Relaxed structures from a DFT study of the reaction C2* → 2 C* on Co/Si-terminated CoSi(100) precovered with 15.4 Si per nm²

They can include metastable forms and reference structures, such as a clean host or a free molecule. Learned potentials proposed many of the starting structures, and made any amorphous part.

A slab (Co48Si66), relaxed in rev-vdW-DF2 with the first 48 atoms held:
114
Lattice="12.4992 0 0 -3.1248 9.3744 0 0 0 25" pbc="T T F"
Co 0 2.219 6
Co 6.25 2.219 6
Co 3.125 5.344 6
Co 9.374 5.344 6
Co 0 8.469 6
Co 6.25 8.469 6
Si 0.983 0 6.055
Si 7.232 0 6.055
Si 4.107 3.125 6.055
Si 10.357 3.125 6.055
Si 0.983 6.25 6.055
Si 7.232 6.25 6.055
Si 4.687 0.58 6.874
Si 10.937 0.58 6.874
Co 2.468 1.562 6.929
Co 8.718 1.562 6.929
Si 1.562 3.704 6.874
Si 7.812 3.704 6.874
Co -0.657 4.687 6.929
Co 5.593 4.687 6.929
Si -1.562 6.829 6.874
Si 4.687 6.829 6.874
Co 2.468 7.812 6.929
Co 8.718 7.812 6.929
Co 4.687 2.468 8.21
Co 10.937 2.468 8.21
Co 1.562 5.593 8.21
Co 7.812 5.593 8.21
Co -1.562 8.718 8.21
Co 4.687 8.718 8.21
Si 0.58 1.562 8.264
Si 6.829 1.562 8.264
Si 3.704 4.687 8.264
Si 9.954 4.687 8.264
Si 0.58 7.812 8.264
Si 6.829 7.812 8.264
Co 5.344 0 9.139
Co 11.594 0 9.139
Si 3.125 0.983 9.084
Si 9.374 0.983 9.084
Co 2.219 3.125 9.139
Co 8.469 3.125 9.139
Si 0 4.107 9.084
Si 6.25 4.107 9.084
Co -0.906 6.25 9.139
Co 5.344 6.25 9.139
Si 3.125 7.232 9.084
Si 9.374 7.232 9.084
Co 0.009 2.222 10.415
Co 6.244 2.217 10.431
Co 3.137 5.336 10.437
Co 9.37 5.334 10.435
Co 0 8.467 10.439
Co 6.246 8.45 10.42
Si 0.991 0.003 10.488
Si 4.109 3.133 10.489
Si 10.355 3.134 10.473
Si 7.237 6.247 10.484
Si 0.991 6.258 10.488
Si 4.104 9.366 10.481
Si 10.934 0.578 11.245
Si 4.686 0.589 11.293
Co 8.706 1.549 11.34
Si 1.57 3.702 11.291
Si 7.816 3.709 11.29
Co -0.652 4.693 11.332
Si -1.549 6.838 11.287
Si 4.694 6.806 11.298
Co 8.748 7.808 11.322
Co 2.473 1.576 11.368
Co 5.606 4.7 11.375
Co 2.474 7.809 11.358
Co 10.947 2.425 12.616
Co 4.722 8.626 12.648
Si 6.816 1.534 12.74
Si 0.604 1.56 12.718
Co 4.668 2.486 12.675
Co 1.613 5.533 12.666
Co 7.821 5.597 12.678
Si 6.868 7.804 12.712
Co -1.557 8.706 12.703
Si 9.955 4.64 12.785
Si 3.743 4.667 12.783
Si 0.589 7.795 12.799
Co 11.568 0.008 13.441
Si -0.062 4.04 13.438
Co 5.312 0.007 13.506
Si 3.144 0.896 13.505
Si 9.367 0.877 13.456
Co 8.437 3.06 13.502
Si 6.301 3.999 13.503
Co -0.932 6.202 13.517
Si 3.094 7.191 13.527
Si 9.408 7.16 13.463
Co 2.116 3.1 13.678
Co 5.392 6.203 13.715
Si 4.911 8.312 14.949
Si 11.257 1.688 14.959
Si 1.999 5.297 14.986
Si 7.785 6.038 15.028
Si 4.507 2.711 15.08
Si -1.546 8.871 15.162
Si 6.239 1.103 15.413
Si 9.111 4.106 15.458
Si 4.315 5.041 15.473
Si 0.056 7.098 15.511
Si 8.553 8.453 15.542
Si -1.123 5.037 15.607
Si 8.714 1.758 15.685
Si 0.603 3.263 15.666
Si 2.457 8.22 15.688
Si 2.413 1.738 15.828
Si 5.884 6.532 16.329
Si 6.496 8.911 16.806
